Relaxed crystal structures

Li5GaSn2 (I-42d), relaxed in r2SCAN:
{"group": "I-42d", "cell": {"a": 6.592, "c": 13.031}, "sites": [["Ga", "4a", 0, 0, 0], ["Li", "4b", 0, 0, 0.5], ["Li", "8c", 0, 0, 0.2486], ["Li", "8d", 0.7494, 0.25, 0.125], ["Sn", "8d", 0.2466, 0.25, 0.125]]}

Li5MgSn2 (I-42d), relaxed in r2SCAN:
{"group": "I-42d", "cell": {"a": 6.663, "c": 13.378}, "sites": [["Mg", "4a", 0, 0, 0], ["Li", "4b", 0, 0, 0.5], ["Li", "8c", 0, 0, 0.2445], ["Li", "8d", 0.7244, 0.25, 0.125], ["Sn", "8d", 0.2595, 0.25, 0.125]]}

NaLi5Sn2 (R-3m), relaxed in r2SCAN:
{"group": "R-3m", "cell": {"a": 4.756, "c": 23.399}, "sites": [["Na", "3a", 0, 0, 0], ["Li", "3b", 0, 0, 0.5], ["Sn", "6c", 0, 0, 0.2479], ["Li", "6c", 0, 0, 0.1271], ["Li", "6c", 0, 0, 0.3781]]}

Li5CuSn2 (I-42d), relaxed in r2SCAN:
{"group": "I-42d", "cell": {"a": 6.437, "c": 12.715}, "sites": [["Cu", "4a", 0, 0, 0], ["Li", "4b", 0, 0, 0.5], ["Li", "8c", 0, 0, 0.256], ["Li", "8d", 0.7675, 0.25, 0.125], ["Sn", "8d", 0.2334, 0.25, 0.125]]}

Na5LiSn2 (I-42d), relaxed in r2SCAN:
{"group": "I-42d", "cell": {"a": 7.531, "c": 14.639}, "sites": [["Li", "4a", 0, 0, 0], ["Na", "4b", 0, 0, 0.5], ["Na", "8c", 0, 0, 0.2604], ["Na", "8d", 0.7801, 0.25, 0.125], ["Sn", "8d", 0.2258, 0.25, 0.125]]}

KLi5Sn2 (R-3m), relaxed in r2SCAN:
{"group": "R-3m", "cell": {"a": 4.734, "c": 28.313}, "sites": [["K", "3a", 0, 0, 0], ["Li", "3b", 0, 0, 0.5], ["Sn", "6c", 0, 0, 0.2343], ["Li", "6c", 0, 0, 0.1309], ["Li", "6c", 0, 0, 0.4063]]}

NaLi5Sn2 (I-42d), relaxed in r2SCAN:
{"group": "I-42d", "cell": {"a": 6.902, "c": 13.27}, "sites": [["Na", "4a", 0, 0, 0], ["Li", "4b", 0, 0, 0.5], ["Li", "8c", 0, 0, 0.2421], ["Li", "8d", 0.716, 0.25, 0.125], ["Sn", "8d", 0.2781, 0.25, 0.125]]}

NaLi5Sn2 (R3m), relaxed in r2SCAN:
{"group": "R3m", "cell": {"a": 9.58, "c": 11.758}, "sites": [["Na", "3a", 0, 0, 0], ["Na", "3a", 0, 0, 0.2588], ["Li", "3a", 0, 0, 0.506], ["Sn", "3a", 0, 0, 0.743], ["Sn", "9b", 0.1724, 0.8276, 0.097], ["Li", "9b", 0.8217, 0.1783, 0.9208], ["Li", "9b", 0.1681, 0.8319, 0.3445], ["Li", "9b", 0.8293, 0.1707, 0.1731]]}

NaLi5Sn2 (R3m), relaxed in PBEsol:
{"group": "R3m", "cell": {"a": 9.501, "c": 11.661}, "sites": [["Na", "3a", 0, 0, 0], ["Na", "3a", 0, 0, 0.259], ["Li", "3a", 0, 0, 0.5066], ["Sn", "3a", 0, 0, 0.743], ["Sn", "9b", 0.1725, 0.8275, 0.0978], ["Li", "9b", 0.8224, 0.1776, 0.9221], ["Li", "9b", 0.1681, 0.8319, 0.3454], ["Li", "9b", 0.8292, 0.1708, 0.1737]]}

NaLi5Sn2 (I41/amd), relaxed in r2SCAN:
{"group": "I4_1/amd", "origin": 2, "cell": {"a": 6.746, "c": 13.441}, "sites": [["Na", "4a", 0, 0.75, 0.125], ["Li", "4b", 0, 0.25, 0.375], ["Li", "16f", 0.2576, 0, 0], ["Sn", "8e", 0, 0.25, 0.1259]]}

NaLi5Sn2 (R3m), relaxed in r2SCAN:
{"group": "R3m", "cell": {"a": 4.765, "c": 24.348}, "sites": [["Sn", "3a", 0, 0, 0], ["Sn", "3a", 0, 0, 0.1251], ["Na", "3a", 0, 0, 0.2546], ["Li", "3a", 0, 0, 0.3759], ["Li", "3a", 0, 0, 0.4896], ["Li", "3a", 0, 0, 0.6342], ["Li", "3a", 0, 0, 0.7435], ["Li", "3a", 0, 0, 0.8531]]}

NaLi5Sn2 (P4/mmm), relaxed in r2SCAN:
{"group": "P4/mmm", "cell": {"a": 4.754, "c": 6.768}, "sites": [["Na", "1a", 0, 0, 0], ["Li", "1d", 0.5, 0.5, 0.5], ["Li", "4i", 0, 0.5, 0.2598], ["Sn", "1b", 0, 0, 0.5], ["Sn", "1c", 0.5, 0.5, 0]]}
